Relaxed surfaces of CdSiAg2S4 (I-42m)

Miller indices refer to the conventional cell with roughly a = 5.5 Å, c = 11.8 Å. A slab's termination, or an adsorbate's site, needn't be the most stable one. Unless it was free, the lattice is the bulk crystal's, which may come from another functional.

A (001) slab (6 Ag, 3 Cd, 12 S and 3 Si atoms), relaxed in r2SCAN+rVV10:
24
Lattice="5.5182 0 0 0 5.5182 0 0 0 31.6783" pbc="T T F"
Ag 0 2.759 8.307
S 3.702 1.359 8.733
S 1.816 4.159 8.733
Cd 0 0 10.025
Si 2.759 2.759 10.069
S 1.502 1.607 11.368
S 4.016 3.911 11.368
Ag 2.759 0 12.861
Ag 0 2.759 13.052
S 4.289 1.174 14.546
S 1.229 4.344 14.546
Si 0 0 15.839
Cd 2.759 2.759 15.839
S 1.229 1.174 17.132
S 4.289 4.344 17.132
Ag 0 2.759 18.627
Ag 2.759 0 18.818
S 4.016 1.607 20.311
S 1.502 3.911 20.311
Si 2.759 2.759 21.609
Cd 0 0 21.653
S 1.816 1.359 22.945
S 3.702 4.159 22.945
Ag 0 2.759 23.371

A (001) slab (8 Ag, 4 Cd, 16 S and 4 Si atoms), relaxed in r2SCAN+rVV10 with the first 10 atoms held:
32
Lattice="5.5182 0 0 0 5.5182 0 0 0 37.4378" pbc="T T F"
Si 0 0 15.839
Cd 2.759 2.759 15.839
S 1.202 1.202 17.129
S 4.316 4.316 17.129
Ag 2.759 0 18.719
Ag 0 2.759 18.719
S 3.961 1.557 20.309
S 1.557 3.961 20.309
Cd 0 0 21.599
Si 2.759 2.759 21.599
Ag 0 2.759 8.322
S 3.701 1.358 8.741
S 1.817 4.16 8.741
Cd 0 0 10.033
Si 2.759 2.759 10.076
S 1.495 1.615 11.374
S 4.023 3.903 11.374
Ag 2.759 0 12.844
Ag 0 2.759 13.076
S 4.278 1.163 14.547
S 1.24 4.355 14.547
S 1.519 1.596 22.891
S 3.999 3.922 22.891
Ag 2.759 0 24.362
Ag 0 2.759 24.594
S 4.254 1.144 26.064
S 1.264 4.374 26.064
Si 0 0 27.362
Cd 2.759 2.759 27.404
S 0.942 1.401 28.697
S 4.576 4.117 28.697
Ag 2.759 0 29.115
